Relaxed surfaces of La2In2BiSb3 (Pm)

Miller indices refer to the conventional cell with roughly a = 4.6 Å, b = 4.4 Å, c = 12.0 Å, beta = 99.6°. A slab's termination, or an adsorbate's site, needn't be the most stable one. Unless it was free, the lattice is the bulk crystal's, which may come from another functional.

A (001) slab (1 Bi, 2 In, 2 La and 3 Sb atoms), relaxed in r2SCAN+rVV10 with the first 4 atoms held:
8
Lattice="4.3901 0 0 0 4.5938 0 0 0 25.399" pbc="T T F"
Sb 2.195 3.442 10.31
La 0 1.156 11.354
Bi 0 3.449 13.921
Sb 2.195 1.144 13.961
In 2.195 1.14 7.94
In 0 3.435 7.957
La 2.195 3.439 16.603
Sb 0 1.143 17.292

A (001) slab (2 Bi, 4 In, 4 La and 6 Sb atoms), relaxed in r2SCAN+rVV10 with the first 6 atoms held:
16
Lattice="4.5938 0 0 0 8.7802 0 0 0 27.4856" pbc="T T F"
La 1.156 0 11.354
La 1.156 4.39 11.354
Bi 3.449 0 13.921
Bi 3.449 4.39 13.921
Sb 1.144 2.195 13.961
Sb 1.144 6.585 13.961
In 3.454 0.037 8.12
In 1.159 2.195 8.081
In 3.454 4.354 8.12
Sb 3.451 6.585 10.178
Sb 3.453 2.195 10.452
La 3.45 6.585 16.466
La 3.45 2.195 16.668
Sb 1.158 4.422 17.51
Sb 1.158 8.748 17.51
In 1.157 6.585 19.426

A (11-2) slab (4 Bi, 8 In, 8 La and 12 Sb atoms), relaxed in r2SCAN+rVV10 with the first 16 atoms held:
32
Lattice="6.3542 0 0 -1.1621 12.8428 0 0 0 25.3386" pbc="T T F"
La -0.326 10.763 10.747
Sb 2.843 9.796 11.144
Bi 2.494 0.899 11.217
Sb 5.664 0.934 11.196
In 1.806 7.117 11.192
In 5.189 7.568 11.216
Sb 4.156 4.887 11.269
La 0.97 3.923 11.664
La 2.995 11.989 13.675
Bi 5.815 2.125 14.145
Sb 2.631 2.16 14.124
In 5.127 8.343 14.119
In 2.156 8.794 14.143
Sb -0.191 11.022 14.071
Sb 1.123 6.113 14.197
La 4.291 5.149 14.591
La 2.73 9.565 8.04
Sb -0.456 8.572 8.171
Sb 0.771 3.633 8.31
In 4.951 5.846 8.289
Sb 1.266 12.503 8.28
Bi 4.488 12.597 8.316
In 1.925 6.199 8.403
La 3.988 2.687 8.771
La 1.166 0.396 16.567
Sb 5.886 3.39 16.949
In 2.042 9.712 16.929
In 5.371 10.066 17.043
Sb 3.209 12.279 17.028
Bi 2.823 3.358 17.183
Sb 4.387 7.345 17.177
La 1.194 6.343 17.3

A (110) slab (4 Bi, 8 In, 8 La and 12 Sb atoms), relaxed in r2SCAN+rVV10 with the first 12 atoms held:
32
Lattice="6.3542 0 0 -1.4501 11.9264 0 0 0 27.6564" pbc="T T F"
In 4.839 5.498 12.129
Sb 4.214 11.667 12.25
Bi 1.043 11.626 12.251
In 1.868 5.879 12.372
Sb -0.479 7.856 13.403
La 2.707 8.892 13.532
La 0.97 2.115 14.125
Sb 4.156 3.148 14.254
In 1.806 5.129 15.281
Sb 1.181 11.298 15.402
Bi 4.365 11.257 15.403
In 5.189 5.511 15.524
Sb 3.903 3.734 7.926
La 0.787 2.71 8.097
In 1.6 5.747 8.958
Bi 4.035 11.863 9.12
Sb 2.425 0.042 9.195
In 4.935 6.021 9.219
Sb 2.547 8.135 10.231
La -0.603 9.188 10.414
La 4.03 2.463 10.982
Sb 0.865 3.492 11.147
Sb 2.839 7.503 16.517
La -0.327 8.542 16.688
La 4.284 1.818 17.237
Sb 1.134 2.845 17.426
In 5.16 4.956 18.427
Bi 1.326 11.02 18.537
Sb 4.33 10.971 18.475
In 2.146 5.211 18.678
La 2.976 8.229 19.588
Sb -0.153 7.232 19.73

A (11-1) slab (8 Bi, 16 In, 16 La and 24 Sb atoms), relaxed in r2SCAN+rVV10 with the first 28 atoms held:
64
Lattice="6.3542 0 0 -2.6122 23.9596 0 0 0 28.2051" pbc="T T F"
Sb 4.156 4.187 11.995
Sb -0.327 16.167 11.995
La 0.97 3.156 12.142
La 2.841 15.135 12.142
In 1.806 6.368 12.465
In 3.677 18.348 12.465
In 5.189 6.8 12.599
In 0.705 18.779 12.599
La -0.326 10.012 12.925
La 1.545 21.992 12.925
Sb 2.843 8.978 13.073
Sb -1.641 20.957 13.073
Sb 2.631 0.845 14.097
Bi 5.815 0.806 14.108
Bi 1.331 12.786 14.108
Sb 4.502 12.825 14.097
Sb 1.123 4.66 15.134
Sb 2.994 16.64 15.134
La 4.291 3.629 15.28
La -0.192 15.609 15.28
In 5.127 6.842 15.603
In 0.644 18.821 15.603
In 2.156 7.273 15.737
In 4.027 19.253 15.737
La 2.995 10.486 16.063
La -1.488 22.465 16.063
Sb -0.191 9.451 16.211
Sb 1.68 21.431 16.211
Bi 1.164 11.834 7.935
Sb 4.289 11.831 7.975
Sb 2.659 15.61 8.795
Sb 0.861 3.585 8.859
La -0.485 14.61 9.031
La 4.099 2.659 9.223
In 4.85 5.835 9.314
In 0.563 17.776 9.349
In 1.83 6.148 9.514
In 3.898 18.039 9.538
La 2.733 9.475 9.814
Sb -0.471 8.44 9.921
Sb 1.412 20.475 9.893
La -1.758 21.429 9.982
Bi 2.502 0.276 10.878
Sb 5.715 0.296 10.896
Sb 1.154 12.307 10.902
Bi 4.337 12.279 10.949
Bi 2.783 1.315 17.267
Sb 5.962 1.357 17.293
Sb 1.453 13.345 17.273
Bi 4.602 13.346 17.375
La 3.027 16.173 18.225
Sb 4.461 5.195 18.294
Sb -0.132 17.116 18.324
La 1.256 4.158 18.391
In 2.192 7.485 18.683
In 3.786 19.553 18.655
In -0.827 7.795 18.88
In 0.767 19.808 18.852
La -0.043 10.972 18.986
La 1.818 22.982 19.175
Sb 3.184 10.041 19.349
Sb -1.322 21.977 19.411
Sb 2.771 1.748 20.225
Bi 6.004 1.848 20.275

A (10-3) slab (4 Bi, 8 In, 8 La and 12 Sb atoms), relaxed in r2SCAN+rVV10 with the first 16 atoms held:
32
Lattice="4.3901 0 0 0 16.7028 0 0 0 30.2158" pbc="T T F"
La 2.195 5.962 12.464
In 0 0.819 12.622
Sb 2.195 9.408 12.652
Sb 0 3.595 13.367
Sb 2.195 13.615 13.598
Bi 0 7.811 14.315
In 2.195 16.392 14.336
La 0 11.247 14.498
La 2.195 2.723 15.721
Sb 2.195 6.169 15.91
In 0 14.284 15.88
Sb 0 0.356 16.625
Sb 2.195 10.377 16.856
Bi 0 4.572 17.573
In 2.195 13.154 17.594
La 0 8.008 17.756
In 2.195 5.011 8.626
Sb 2.195 12.446 9.344
La 2.195 9.017 9.482
Sb 0 6.754 10.025
Sb 2.195 0.211 10.558
In 2.195 3.029 11.016
Bi 0 11.125 10.991
La 0 14.447 11.234
La 2.195 16.249 18.951
In 0 10.953 19.203
Sb 2.195 2.878 19.252
Sb 0 13.781 19.656
Sb 2.195 7.225 20.193
La 0 4.969 20.767
Bi 0 1.539 20.943
In 0 8.962 21.593
